Relaxed surfaces of In2Ir2O7 (Fd-3m)

Miller indices refer to the conventional cell with roughly a = 10.1 Å. A slab's termination, or an adsorbate's site, needn't be the most stable one. Unless it was free, the lattice is the bulk crystal's, which may come from another functional.

A (110) slab (12 In, 12 Ir and 42 O atoms, net moment 8 μB), relaxed in r2SCAN with the first 30 atoms held:
66
Lattice="7.0761 0 0 0 10.0072 0 0 0 24.9542" pbc="T T F"
O 3.798 1.251 10.708
O 6.817 1.251 10.708
O 0.259 8.756 10.708
O 3.279 8.756 10.708
In 1.769 2.502 10.968
Ir 5.307 2.502 10.968
Ir 1.769 7.505 10.968
In 5.307 7.505 10.968
O 3.798 3.753 11.227
O 6.817 3.753 11.227
O 0.259 6.254 11.227
O 3.279 6.254 11.227
In 0 0 12.737
In 3.538 0 12.737
O 1.769 1.251 12.737
O 5.307 1.618 12.737
O 1.769 4.12 12.737
Ir 0 5.004 12.737
Ir 3.538 5.004 12.737
O 5.307 5.888 12.737
O 1.769 8.389 12.737
O 5.307 8.756 12.737
O 3.798 3.753 14.246
O 6.817 3.753 14.246
O 0.259 6.254 14.246
O 3.279 6.254 14.246
In 1.769 2.502 14.506
Ir 5.307 2.502 14.506
Ir 1.769 7.505 14.506
In 5.307 7.505 14.506
O 7.045 3.667 7.413
O 3.507 6.34 7.413
O 6.806 1.123 7.523
O 3.268 8.884 7.523
In 1.67 2.366 7.627
In 5.208 7.641 7.627
Ir 5.492 2.434 7.656
Ir 1.954 7.573 7.656
O 3.797 1.511 7.77
O 0.259 8.496 7.77
Ir 3.534 0.056 9.16
O 1.743 0.907 9.209
O 5.196 3.499 9.178
O 1.942 3.782 9.243
O 5.48 6.225 9.243
O 1.658 6.508 9.178
O 5.281 9.1 9.209
Ir 7.072 9.951 9.16
In 0.044 4.875 9.314
In 3.583 5.132 9.314
O 3.809 1.204 14.74
O 6.829 1.228 14.695
O 0.271 8.803 14.74
O 3.291 8.779 14.695
O 1.778 0.812 16.049
O 5.316 9.195 16.049
In 3.537 5.006 16.066
In 7.075 5.001 16.066
O 5.313 3.338 16.214
O 1.769 3.893 16.183
O 5.308 6.114 16.183
O 1.775 6.669 16.214
Ir 0.085 0.06 16.313
Ir 3.623 9.947 16.313
O 6.768 0.104 17.953
O 3.229 9.903 17.953

A (110) slab (12 In, 12 Ir and 42 O atoms, net moment 8 μB), relaxed in r2SCAN with the first 32 atoms held:
66
Lattice="7.0761 0 0 0 10.0072 0 0 0 24.9542" pbc="T T F"
O 7.045 3.667 6.163
O 3.507 6.34 6.163
O 6.806 1.123 6.273
O 3.268 8.884 6.273
In 1.67 2.366 6.377
Ir 5.492 2.434 6.406
Ir 1.954 7.573 6.406
In 5.208 7.641 6.377
O 3.797 1.511 6.52
O 0.259 8.496 6.52
Ir 3.534 0.056 7.91
O 5.196 3.499 7.928
O 1.658 6.508 7.928
Ir 7.072 9.951 7.91
O 1.743 0.907 7.959
O 1.942 3.782 7.993
O 5.48 6.225 7.993
O 5.281 9.1 7.959
In 0.044 4.875 8.064
In 3.583 5.132 8.064
O 3.798 1.251 9.458
O 6.817 1.251 9.458
O 0.259 8.756 9.458
O 3.279 8.756 9.458
In 1.769 2.502 9.718
Ir 5.307 2.502 9.718
Ir 1.769 7.505 9.718
In 5.307 7.505 9.718
O 3.798 3.753 9.977
O 6.817 3.753 9.977
O 0.259 6.254 9.977
O 3.279 6.254 9.977
O 1.769 4.17 11.425
O 5.307 5.837 11.425
In 0.007 0.01 11.478
O 1.787 1.274 11.512
O 5.325 1.603 11.492
Ir 0.005 5.017 11.46
Ir 3.543 4.99 11.46
O 1.787 8.405 11.492
O 5.325 8.734 11.512
In 3.546 9.997 11.478
O 3.754 3.654 12.925
O 6.858 3.689 12.922
O 3.32 6.318 12.922
O 0.216 6.354 12.925
In 1.788 2.458 13.341
Ir 5.32 2.482 13.32
Ir 1.782 7.525 13.32
In 5.326 7.549 13.341
O 6.84 1.225 13.521
O 3.302 8.782 13.521
O 3.837 1.186 13.565
O 0.299 8.821 13.565
In 0.008 5.005 14.755
In 3.546 5.003 14.755
O 1.799 0.812 14.882
O 1.777 3.888 14.925
O 5.315 6.12 14.925
O 5.337 9.196 14.882
O 5.317 3.415 14.97
O 1.779 6.592 14.97
Ir 0.103 0.061 15.14
Ir 3.641 9.946 15.14
O 6.789 0.101 16.782
O 3.251 9.906 16.782

A (110) slab (12 In, 12 Ir and 42 O atoms, net moment 8 μB), relaxed in r2SCAN with the first 34 atoms held:
66
Lattice="7.0761 0 0 0 10.0072 0 0 0 24.9542" pbc="T T F"
O 6.768 0.104 5.751
O 3.229 9.903 5.751
Ir 0.085 0.06 7.391
Ir 3.623 9.947 7.391
O 5.313 3.338 7.49
O 1.769 3.893 7.521
O 5.308 6.114 7.521
O 1.775 6.669 7.49
In 3.537 5.006 7.638
In 7.075 5.001 7.638
O 1.778 0.812 7.655
O 5.316 9.195 7.655
O 3.809 1.204 8.964
O 6.829 1.228 9.009
O 0.271 8.803 8.964
O 3.291 8.779 9.009
In 1.769 2.502 9.199
Ir 5.307 2.502 9.199
Ir 1.769 7.505 9.199
In 5.307 7.505 9.199
O 3.798 3.753 9.458
O 6.817 3.753 9.458
O 0.259 6.254 9.458
O 3.279 6.254 9.458
In 0 0 10.968
In 3.538 0 10.968
O 1.769 1.251 10.968
O 5.307 1.618 10.968
O 1.769 4.12 10.968
Ir 0 5.004 10.968
Ir 3.538 5.004 10.968
O 5.307 5.888 10.968
O 1.769 8.389 10.968
O 5.307 8.756 10.968
O 3.841 3.774 12.427
O 0.303 6.233 12.427
O 6.837 3.718 12.51
O 3.298 6.289 12.51
In 1.766 2.465 12.712
Ir 5.266 2.486 12.748
Ir 1.728 7.521 12.748
In 5.304 7.542 12.712
O 3.722 1.248 12.989
O 0.184 8.759 12.989
O 6.771 1.236 13.083
O 3.233 8.771 13.083
O 1.955 3.774 14.43
In 0.034 4.855 14.38
In 3.572 5.153 14.38
O 5.493 6.233 14.43
O 1.71 0.898 14.523
O 5.148 3.497 14.532
O 1.61 6.51 14.532
O 5.248 9.109 14.523
Ir 3.499 0.063 14.579
Ir 7.037 9.944 14.579
O 3.765 1.53 15.962
O 0.227 8.477 15.962
In 1.653 2.385 16.065
Ir 5.467 2.436 16.055
Ir 1.929 7.571 16.055
In 5.191 7.622 16.065
O 6.787 1.132 16.202
O 3.249 8.875 16.202
O 7.029 3.672 16.273
O 3.491 6.335 16.273

A (110) slab with H added as an adsorbate (1 H, 12 In, 12 Ir and 42 O atoms, net moment 7 μB), relaxed in r2SCAN with the first 32 atoms held:
67
Lattice="7.0761 0 0 0 10.0072 0 0 0 24.9542" pbc="T T F"
O 7.045 3.667 6.163
O 3.507 6.34 6.163
O 6.806 1.123 6.273
O 3.268 8.884 6.273
In 1.67 2.366 6.377
Ir 5.492 2.434 6.406
Ir 1.954 7.573 6.406
In 5.208 7.641 6.377
O 3.797 1.511 6.52
O 0.259 8.496 6.52
Ir 3.534 0.056 7.91
O 5.196 3.499 7.928
O 1.658 6.508 7.928
Ir 7.072 9.951 7.91
O 1.743 0.907 7.959
O 1.942 3.782 7.993
O 5.48 6.225 7.993
O 5.281 9.1 7.959
In 0.044 4.875 8.064
In 3.583 5.132 8.064
O 3.798 1.251 9.458
O 6.817 1.251 9.458
O 0.259 8.756 9.458
O 3.279 8.756 9.458
In 1.769 2.502 9.718
Ir 5.307 2.502 9.718
Ir 1.769 7.505 9.718
In 5.307 7.505 9.718
O 3.798 3.753 9.977
O 6.817 3.753 9.977
O 0.259 6.254 9.977
O 3.279 6.254 9.977
O 5.306 5.838 11.349
O 1.768 1.293 11.502
O 5.346 1.592 11.471
Ir 3.555 4.998 11.469
Ir 7.068 5.015 11.471
O 1.808 8.43 11.492
O 5.31 8.719 11.517
In 0.005 10.005 11.469
In 3.54 9.994 11.461
O 1.769 4.147 11.553
O 0.209 6.357 12.913
O 3.333 6.36 12.924
O 6.768 3.746 12.995
O 3.861 3.753 12.983
In 1.748 2.501 13.295
Ir 5.308 2.458 13.267
Ir 1.77 7.544 13.315
O 3.818 1.168 13.424
In 5.293 7.577 13.363
O 6.791 1.166 13.5
O 0.262 8.796 13.526
O 3.27 8.804 13.598
O 1.768 0.856 14.827
In 0.055 5.084 14.761
In 3.491 5.078 14.763
O 1.773 3.87 14.921
O 5.309 6.104 14.923
O 5.309 9.227 14.9
O 1.76 6.572 14.983
Ir 3.465 0.117 15.107
O 5.289 3.361 15.146
Ir 7.006 9.99 15.122
H 5.291 2.701 15.853
O 3.889 0.285 16.741
O 0.329 9.996 16.766

A (110) slab with CH3 added as an adsorbate (1 C, 3 H, 12 In, 12 Ir and 42 O atoms, net moment 7 μB), relaxed in r2SCAN with the first 32 atoms held:
70
Lattice="7.0761 0 0 0 10.0072 0 0 0 24.9542" pbc="T T F"
O 7.045 3.667 6.163
O 3.507 6.34 6.163
O 6.806 1.123 6.273
O 3.268 8.884 6.273
In 1.67 2.366 6.377
Ir 5.492 2.434 6.406
Ir 1.954 7.573 6.406
In 5.208 7.641 6.377
O 3.797 1.511 6.52
O 0.259 8.496 6.52
Ir 3.534 0.056 7.91
O 5.196 3.499 7.928
O 1.658 6.508 7.928
Ir 7.072 9.951 7.91
O 1.743 0.907 7.959
O 1.942 3.782 7.993
O 5.48 6.225 7.993
O 5.281 9.1 7.959
In 0.044 4.875 8.064
In 3.583 5.132 8.064
O 3.798 1.251 9.458
O 6.817 1.251 9.458
O 0.259 8.756 9.458
O 3.279 8.756 9.458
In 1.769 2.502 9.718
Ir 5.307 2.502 9.718
Ir 1.769 7.505 9.718
In 5.307 7.505 9.718
O 3.798 3.753 9.977
O 6.817 3.753 9.977
O 0.259 6.254 9.977
O 3.279 6.254 9.977
O 5.307 5.842 11.359
In 0.001 0.017 11.47
In 3.546 0.009 11.471
O 1.769 1.304 11.517
O 5.338 1.598 11.493
O 1.772 4.15 11.541
Ir 3.555 4.997 11.466
Ir 7.073 5.013 11.467
O 1.807 8.438 11.476
O 5.31 8.732 11.5
O 0.212 6.362 12.899
O 3.332 6.371 12.906
O 6.778 3.748 12.994
O 3.861 3.761 12.983
In 1.756 2.488 13.331
Ir 5.311 2.473 13.301
Ir 1.768 7.553 13.288
In 5.299 7.574 13.323
O 3.811 1.189 13.476
O 6.797 1.182 13.538
O 0.264 8.811 13.489
O 3.259 8.825 13.55
In 0.048 5.107 14.747
In 3.498 5.114 14.745
O 1.76 0.827 14.867
O 1.782 3.889 14.926
O 5.31 6.164 14.917
O 5.303 9.2 14.863
O 1.758 6.59 14.965
Ir 3.446 0.05 15.113
O 5.314 3.485 15.146
Ir 7.003 9.945 15.118
C 5.253 2.866 16.438
H 6.01 2.088 16.541
H 4.272 2.431 16.617
O 3.819 0.036 16.766
O 0.333 9.862 16.761
H 5.442 3.637 17.192

A (110) slab with CH3 added as an adsorbate (1 C, 3 H, 12 In, 12 Ir and 42 O atoms, net moment 7 μB), relaxed in r2SCAN with the first 32 atoms held:
70
Lattice="7.0761 0 0 0 10.0072 0 0 0 24.9542" pbc="T T F"
O 7.045 3.667 6.163
O 3.507 6.34 6.163
O 6.806 1.123 6.273
O 3.268 8.884 6.273
In 1.67 2.366 6.377
Ir 5.492 2.434 6.406
Ir 1.954 7.573 6.406
In 5.208 7.641 6.377
O 3.797 1.511 6.52
O 0.259 8.496 6.52
Ir 3.534 0.056 7.91
O 5.196 3.499 7.928
O 1.658 6.508 7.928
Ir 7.072 9.951 7.91
O 1.743 0.907 7.959
O 1.942 3.782 7.993
O 5.48 6.225 7.993
O 5.281 9.1 7.959
In 0.044 4.875 8.064
In 3.583 5.132 8.064
O 3.798 1.251 9.458
O 6.817 1.251 9.458
O 0.259 8.756 9.458
O 3.279 8.756 9.458
In 1.769 2.502 9.718
Ir 5.307 2.502 9.718
Ir 1.769 7.505 9.718
In 5.307 7.505 9.718
O 3.798 3.753 9.977
O 6.817 3.753 9.977
O 0.259 6.254 9.977
O 3.279 6.254 9.977
In 0.008 0.014 11.443
O 1.769 4.177 11.395
O 5.304 5.842 11.445
O 1.79 1.28 11.521
O 5.326 1.618 11.497
Ir 0.007 5.014 11.459
Ir 3.54 4.989 11.459
O 1.789 8.427 11.487
O 5.318 8.741 11.514
In 3.538 9.993 11.483
O 3.757 3.662 12.949
O 6.866 3.688 12.932
O 3.309 6.33 12.917
O 0.213 6.352 12.914
Ir 5.326 2.47 13.33
Ir 1.771 7.529 13.309
In 5.283 7.524 13.328
In 1.805 2.398 13.393
O 6.856 1.213 13.521
O 0.27 8.795 13.525
O 3.846 1.18 13.585
O 3.29 8.784 13.55
In 0.04 5.017 14.735
In 3.486 5.031 14.745
O 1.809 0.777 14.945
O 5.3 6.07 14.919
O 5.347 3.323 14.985
O 1.774 3.84 14.958
O 1.756 6.549 14.977
O 5.325 9.176 14.956
Ir 0.068 9.971 15.056
Ir 3.602 9.94 15.191
O 0.079 9.791 16.903
O 3.356 9.842 16.872
H 5.543 8.527 17.241
C 6.217 9.197 17.778
H 5.639 9.982 18.268
H 6.778 8.635 18.528

A (110) slab with CH3 added as an adsorbate (1 C, 3 H, 12 In, 12 Ir and 42 O atoms, net moment 7 μB), relaxed in r2SCAN with the first 34 atoms held:
70
Lattice="7.0761 0 0 0 10.0072 0 0 0 24.9542" pbc="T T F"
O 6.768 0.104 5.751
O 3.229 9.903 5.751
Ir 0.085 0.06 7.391
Ir 3.623 9.947 7.391
O 5.313 3.338 7.49
O 1.769 3.893 7.521
O 5.308 6.114 7.521
O 1.775 6.669 7.49
In 3.537 5.006 7.638
In 7.075 5.001 7.638
O 1.778 0.812 7.655
O 5.316 9.195 7.655
O 3.809 1.204 8.964
O 6.829 1.228 9.009
O 0.271 8.803 8.964
O 3.291 8.779 9.009
In 1.769 2.502 9.199
Ir 5.307 2.502 9.199
Ir 1.769 7.505 9.199
In 5.307 7.505 9.199
O 3.798 3.753 9.458
O 6.817 3.753 9.458
O 0.259 6.254 9.458
O 3.279 6.254 9.458
In 0 0 10.968
In 3.538 0 10.968
O 1.769 1.251 10.968
O 5.307 1.618 10.968
O 1.769 4.12 10.968
Ir 0 5.004 10.968
Ir 3.538 5.004 10.968
O 5.307 5.888 10.968
O 1.769 8.389 10.968
O 5.307 8.756 10.968
O 3.871 3.798 12.441
O 0.289 6.249 12.417
O 6.844 3.715 12.524
O 3.288 6.288 12.496
In 1.764 2.46 12.708
Ir 1.726 7.516 12.745
In 5.312 7.546 12.718
Ir 5.268 2.482 12.757
O 3.714 1.238 12.969
O 0.184 8.764 13.022
O 6.767 1.218 13.06
O 3.247 8.737 13.087
O 1.998 3.764 14.416
In 0.044 4.835 14.387
In 3.595 5.147 14.359
O 5.504 6.225 14.434
O 1.702 0.908 14.512
O 1.609 6.494 14.522
O 5.237 9.106 14.522
Ir 3.482 0.048 14.561
O 5.153 3.481 14.564
Ir 7.015 9.967 14.602
O 3.765 1.443 15.989
In 1.714 2.374 16.044
Ir 1.91 7.564 16.039
O 0.2 8.468 15.989
Ir 5.494 2.33 16.054
In 5.182 7.622 16.057
O 0.028 3.618 16.206
O 3.233 8.864 16.193
O 6.87 1.077 16.306
O 3.483 6.33 16.257
H 4.138 4.283 17.19
C 4.73 3.444 17.578
H 4.108 2.786 18.19
H 5.561 3.849 18.152

A (110) slab (12 In, 12 Ir and 42 O atoms, net moment 8 μB), relaxed in r2SCAN with the first 32 atoms held:
66
Lattice="7.0761 0 0 0 10.0072 0 0 0 24.9542" pbc="T T F"
O 7.045 3.667 6.163
O 3.507 6.34 6.163
O 6.806 1.123 6.273
O 3.268 8.884 6.273
In 1.67 2.366 6.377
Ir 5.492 2.434 6.406
Ir 1.954 7.573 6.406
In 5.208 7.641 6.377
O 3.797 1.511 6.52
O 0.259 8.496 6.52
Ir 3.534 0.056 7.91
O 5.196 3.499 7.928
O 1.658 6.508 7.928
Ir 7.072 9.951 7.91
O 1.743 0.907 7.959
O 1.942 3.782 7.993
O 5.48 6.225 7.993
O 5.281 9.1 7.959
In 0.044 4.875 8.064
In 3.583 5.132 8.064
O 3.798 1.251 9.458
O 6.817 1.251 9.458
O 0.259 8.756 9.458
O 3.279 8.756 9.458
In 1.769 2.502 9.718
Ir 5.307 2.502 9.718
Ir 1.769 7.505 9.718
In 5.307 7.505 9.718
O 3.798 3.753 9.977
O 6.817 3.753 9.977
O 0.259 6.254 9.977
O 3.279 6.254 9.977
O 1.766 4.169 11.423
O 5.304 5.838 11.424
In 0 0.007 11.477
O 1.769 1.272 11.512
O 5.351 1.601 11.491
Ir 0.003 5.013 11.459
Ir 3.541 4.993 11.459
O 1.815 8.402 11.493
O 5.306 8.733 11.512
In 3.54 10.001 11.476
O 3.753 3.665 12.913
O 6.86 3.674 12.931
O 0.216 6.34 12.914
O 3.321 6.331 12.934
In 1.756 2.456 13.341
Ir 5.306 2.482 13.318
Ir 1.768 7.524 13.319
In 5.294 7.55 13.341
O 3.805 1.201 13.502
O 0.264 8.802 13.502
O 6.805 1.206 13.582
O 3.267 8.798 13.585
In 0.004 5.01 14.754
In 3.546 4.992 14.755
O 1.776 0.811 14.881
O 1.771 3.889 14.925
O 5.31 6.12 14.926
O 5.313 9.196 14.881
O 5.289 3.417 14.969
O 1.75 6.595 14.97
Ir 3.471 0.059 15.139
Ir 7.009 9.947 15.139
O 3.867 0.116 16.779
O 0.329 9.89 16.778
